Relaxed crystal structures

Na5InCl8 (Cmmm), relaxed in r2SCAN:
{"group": "Cmmm", "cell": {"a": 7.902, "b": 11.232, "c": 7.95}, "sites": [["Na", "2a", 0, 0, 0], ["Na", "8m", 0.25, 0.25, 0.2394], ["In", "2d", 0, 0, 0.5], ["Cl", "4i", 0, 0.2438, 0], ["Cl", "4j", 0, 0.2288, 0.5], ["Cl", "8o", 0.2258, 0, 0.2751]]}

Li5AlCl8 (Cmmm), relaxed in r2SCAN:
{"group": "Cmmm", "cell": {"a": 7.234, "b": 10.156, "c": 7.214}, "sites": [["Li", "2a", 0, 0, 0], ["Li", "8m", 0.25, 0.25, 0.2333], ["Al", "2d", 0, 0, 0.5], ["Cl", "4i", 0, 0.2486, 0], ["Cl", "4j", 0, 0.2306, 0.5], ["Cl", "8o", 0.2277, 0, 0.2715]]}

Li5TlCl8 (Cmmm), relaxed in r2SCAN:
{"group": "Cmmm", "cell": {"a": 7.318, "b": 10.473, "c": 7.391}, "sites": [["Li", "2a", 0, 0, 0], ["Li", "8m", 0.25, 0.25, 0.227], ["Tl", "2d", 0, 0, 0.5], ["Cl", "4i", 0, 0.2416, 0], ["Cl", "4j", 0, 0.25, 0.5], ["Cl", "8o", 0.2449, 0, 0.2475]]}

Na5GaF8 (Cmmm), relaxed in r2SCAN:
{"group": "Cmmm", "cell": {"a": 6.493, "b": 9.181, "c": 6.507}, "sites": [["Na", "2a", 0, 0, 0], ["Na", "8m", 0.25, 0.25, 0.2419], ["Ga", "2d", 0, 0, 0.5], ["F", "4i", 0, 0.2379, 0], ["F", "4j", 0, 0.2093, 0.5], ["F", "8o", 0.2014, 0, 0.2905]]}

Li5InCl8 (Cmmm), relaxed in r2SCAN:
{"group": "Cmmm", "cell": {"a": 7.307, "b": 10.374, "c": 7.348}, "sites": [["Li", "2a", 0, 0, 0], ["Li", "8m", 0.25, 0.25, 0.2284], ["In", "2d", 0, 0, 0.5], ["Cl", "4i", 0, 0.2434, 0], ["Cl", "4j", 0, 0.2443, 0.5], ["Cl", "8o", 0.2404, 0, 0.2544]]}
